Relaxed surfaces of VMnCr6Te12 (P312)

Miller indices refer to the conventional cell with roughly a = 6.9 Å, c = 12.4 Å. A slab's termination, or an adsorbate's site, needn't be the most stable one. Unless it was free, the lattice is the bulk crystal's, which may come from another functional.

A (0001) slab (12 Cr, 2 Mn, 24 Te and 2 V atoms, net moment 48.1 μB), relaxed in r2SCAN:
40
Lattice="6.9242 0 0 0 11.993 0 0 0 27.037" pbc="T T F"
Mn 0.043 8.001 7.718
Te 4.632 0.061 8.928
Te 1.144 1.962 8.934
Te 4.559 3.973 8.928
Te 1.182 5.984 8.95
Te 4.636 7.968 8.933
Te 1.146 10.034 8.949
Cr 3.431 1.993 10.444
Cr 6.865 3.944 10.368
Cr 3.523 10.049 10.383
Cr 6.879 0.052 10.47
Cr 3.506 5.944 10.47
Cr 0.021 8.002 10.611
Te 2.267 3.989 11.929
Te 2.371 8.011 11.948
Te 2.309 11.964 11.939
Te 5.751 2.022 11.96
Te 5.78 5.966 11.968
Te 5.757 10.022 11.978
V 0.014 3.997 13.514
V 3.449 9.993 13.523
Te 1.092 2.014 15.089
Te 4.63 4.026 15.059
Te 1.153 5.967 15.098
Te 4.636 8.018 15.077
Te 1.195 9.985 15.108
Te 4.606 11.962 15.069
Cr 3.441 2.005 16.426
Cr 3.507 6.049 16.567
Cr 0.031 7.989 16.593
Cr 6.88 11.94 16.567
Cr 6.863 4.052 16.654
Cr 3.521 9.941 16.669
Te 5.75 1.972 18.104
Te 2.316 4.038 18.088
Te 5.754 6.057 18.109
Te 2.318 7.959 18.103
Te 5.827 9.97 18.109
Te 2.28 11.98 18.087
Mn 3.419 2.004 19.319

A (0001) slab (6 Cr, 1 Mn, 12 Te and 1 V atoms, net moment 24.5 μB), relaxed in r2SCAN with the first 10 atoms held:
20
Lattice="6.9242 0 0 -3.4621 5.9965 0 0 0 25.3631" pbc="T T F"
Cr 0 3.998 10.376
Cr 0 0 10.466
Cr 3.462 1.999 10.523
Te -1.129 2.017 11.95
Te 2.28 4.01 11.95
Te -1.15 5.966 11.95
V 0 3.998 13.519
Te 1.129 2.017 15.087
Te -2.28 4.01 15.087
Te 1.15 5.966 15.087
Mn 3.462 1.999 7.647
Te 1.137 1.971 8.876
Te -2.324 4.026 8.876
Te 1.187 5.996 8.876
Cr 0 0 16.57
Cr 3.462 1.999 16.554
Cr 0 3.998 16.663
Te 2.291 0.038 18.07
Te 5.746 1.965 18.07
Te 2.349 3.993 18.07
